Relaxed structures from a DFT study of the asymmetric 61.9° grain boundary (1 -5 5)/(-7 -1 1) (Σ17) in L12 Al3Li

They can include metastable forms and reference structures, such as a clean host or a free molecule. Learned potentials proposed many of the starting structures, and made any amorphous part.

A form of the boundary (168 Al and 56 Li atoms), relaxed in r2SCAN:
224
Lattice="5.6582 0 0.0039 2.8291 20.2038 0.007 0.1074 4.8615 31.7719" pbc="T T T"
Al 7.079 12.084 0.246
Al 2.828 1.986 0.295
Li 5.655 1.983 0.29
Al 4.256 12.083 0.255
Al 4.253 16.042 0.81
Al 7.078 16.042 0.809
Al 2.814 5.951 0.863
Li 5.641 5.958 0.881
Al 2.826 9.906 1.398
Li 5.649 9.904 1.392
Al 4.254 19.99 1.392
Al 7.077 19.991 1.389
Al 2.84 13.862 1.914
Li 5.668 13.857 1.931
Al 1.418 3.763 1.973
Al 4.249 3.775 1.981
Al 2.844 17.829 2.52
Li 5.671 17.826 2.506
Al 1.39 7.739 2.558
Al 4.216 7.735 2.597
Li 2.846 1.545 3.075
Al 5.679 1.559 3.051
Al 4.258 11.657 3.064
Al 7.076 11.666 3.064
Al 4.265 15.67 3.591
Al 7.082 15.677 3.591
Li 2.813 5.579 3.657
Al 5.64 5.588 3.69
Li 2.822 9.502 4.224
Al 5.655 9.476 4.236
Al 4.272 19.587 4.204
Al 7.087 19.58 4.202
Al 1.453 3.322 4.711
Al 4.262 3.299 4.709
Li 2.849 13.466 4.659
Al 5.68 13.479 4.698
Al 5.684 17.435 5.383
Li 2.856 17.451 5.424
Al 4.252 7.369 5.53
Li 1.419 7.345 5.673
Li 5.692 1.225 5.833
Al 4.264 11.383 5.828
Al 7.1 11.36 5.833
Al 2.864 1.195 5.892
Li 5.705 4.948 6.324
Al 2.914 5.039 6.307
Al 4.28 15.186 6.301
Al 7.096 15.184 6.298
Al 4.284 19.365 7.023
Al 7.104 19.359 7.018
Al 2.882 9.376 7.061
Al 5.681 9.413 7.08
Al 1.456 2.828 7.627
Al 4.283 2.849 7.617
Li 5.698 12.959 7.597
Al 2.864 12.889 7.713
Al 1.495 5.457 8.529
Al 4.307 5.458 8.547
Li 2.869 15.559 8.516
Al 5.699 15.559 8.599
Al 1.474 8.122 8.982
Al 4.289 8.11 8.995
Li 2.873 18.246 9.038
Al 5.705 18.212 9.034
Al 1.454 10.939 9.179
Al 4.289 10.927 9.174
Al 2.885 21.034 9.225
Li 5.712 21.04 9.154
Al 2.888 3.595 9.985
Li 5.717 3.587 9.992
Al 4.283 13.706 10.015
Al 7.134 13.71 10.017
Li 2.889 6.394 10.694
Al 5.729 6.41 10.675
Al 4.266 16.506 10.726
Al 7.157 16.502 10.725
Al 2.89 9.231 11.081
Li 5.72 9.232 11.107
Al 4.301 19.313 11.119
Al 7.123 19.313 11.122
Al 1.475 1.825 11.619
Al 4.303 1.82 11.615
Al 5.716 11.944 11.604
Li 2.884 11.915 11.652
Al 4.304 4.585 12.246
Al 1.481 4.583 12.253
Al 2.886 14.68 12.286
Li 5.715 14.71 12.303
Al 1.484 7.419 12.834
Al 4.307 7.424 12.824
Al 5.721 17.526 12.844
Li 2.89 17.534 12.889
Al 1.481 10.171 13.35
Al 4.309 10.173 13.352
Al 2.891 20.283 13.378
Li 5.719 20.266 13.364
Al 2.889 2.801 13.903
Li 5.72 2.818 13.912
Al 4.308 12.924 13.921
Al 7.128 12.921 13.918
Li 2.899 5.589 14.463
Al 5.729 5.602 14.473
Al 4.307 15.714 14.506
Al 7.133 15.71 14.504
Al 2.898 8.392 15.044
Li 5.726 8.384 15.042
Al 4.305 18.49 15.083
Al 7.133 18.49 15.082
Li 2.895 11.157 15.599
Al 5.728 11.163 15.602
Al 4.315 21.259 15.614
Al 7.128 21.259 15.615
Al 1.488 3.814 16.155
Al 4.302 3.814 16.156
Al 2.889 13.91 16.168
Li 5.721 13.917 16.172
Al 1.484 6.583 16.689
Al 4.312 6.584 16.688
Li 2.891 16.689 16.728
Al 5.719 16.681 16.727
Al 1.484 9.363 17.267
Al 4.309 9.36 17.265
Al 2.888 19.472 17.298
Li 5.718 19.484 17.307
Al 4.309 12.15 17.849
Al 1.489 12.152 17.852
Li 2.897 22.256 17.858
Al 5.728 22.272 17.867
Li 2.897 4.807 18.407
Al 5.726 4.79 18.393
Al 4.308 14.9 18.418
Al 7.136 14.902 18.421
Al 2.895 7.547 18.927
Li 5.727 7.539 18.881
Al 4.31 17.65 18.946
Al 7.133 17.654 18.937
Li 2.902 10.364 19.467
Al 5.731 10.393 19.484
Al 4.313 20.489 19.524
Al 7.136 20.49 19.518
Li 5.733 13.158 20.119
Al 2.901 13.129 20.167
Al 7.142 23.248 20.151
Al 4.313 23.253 20.156
Al 1.494 5.76 20.649
Al 4.316 5.76 20.651
Li 2.897 15.841 20.663
Al 5.726 15.842 20.689
Al 1.46 8.571 21.045
Al 4.351 8.567 21.045
Al 2.888 18.663 21.096
Li 5.728 18.68 21.076
Al 1.483 11.363 21.754
Al 4.334 11.367 21.755
Li 2.9 21.486 21.778
Al 5.728 21.478 21.786
Al 5.732 4.039 22.545
Li 2.904 4.033 22.617
Al 4.327 14.146 22.597
Al 7.163 14.135 22.591
Li 5.744 6.827 22.733
Al 2.912 6.861 22.737
Al 4.328 16.963 22.775
Al 7.143 16.951 22.789
Al 2.918 9.514 23.172
Al 4.31 19.616 23.224
Al 7.122 19.616 23.242
Li 5.748 9.515 23.255
Al 5.753 12.184 24.058
Al 7.16 22.245 24.143
Li 2.919 12.114 24.173
Al 4.334 22.224 24.153
Al 4.332 5.708 24.747
Al 2.935 15.66 24.691
Al 5.735 15.697 24.71
Al 1.513 5.715 24.753
Li 2.912 20.125 25.446
Al 1.521 9.889 25.473
Al 4.337 9.887 25.47
Al 5.703 20.035 25.464
Al 1.517 13.714 25.938
Al 4.353 13.69 25.942
Li 2.924 23.848 25.937
Al 5.753 23.878 25.879
Li 7.197 17.728 26.098
Al 4.365 17.704 26.241
Li 5.76 7.622 26.347
Al 2.932 7.638 26.387
Al 2.937 11.594 27.073
Li 5.768 11.607 27.111
Al 4.354 21.774 27.062
Al 7.164 21.752 27.06
Al 2.962 15.598 27.535
Li 5.795 15.571 27.547
Al 1.53 5.493 27.568
Al 4.345 5.486 27.566
Al 2.976 19.485 28.08
Li 5.804 19.495 28.114
Al 1.535 9.396 28.18
Al 4.352 9.403 28.18
Al 1.541 13.408 28.707
Al 4.358 13.416 28.707
Al 2.938 23.514 28.719
Li 5.77 23.528 28.695
Al 4.4 17.338 29.174
Al 7.226 17.334 29.212
Li 2.945 7.248 29.265
Al 5.773 7.245 29.251
Li 2.948 11.216 29.84
Al 4.368 21.298 29.79
Al 7.199 21.31 29.797
Al 5.777 11.211 29.856
Al 1.54 5.082 30.381
Al 4.362 5.084 30.379
Li 2.967 15.169 30.379
Al 5.791 15.167 30.372
Li 2.975 19.116 30.889
Al 5.802 19.123 30.908
Al 1.539 9.031 30.961
Al 4.363 9.031 30.961
Al 1.537 12.989 31.525
Al 4.36 12.99 31.516
Li 2.961 23.09 31.48
Al 5.789 23.087 31.476
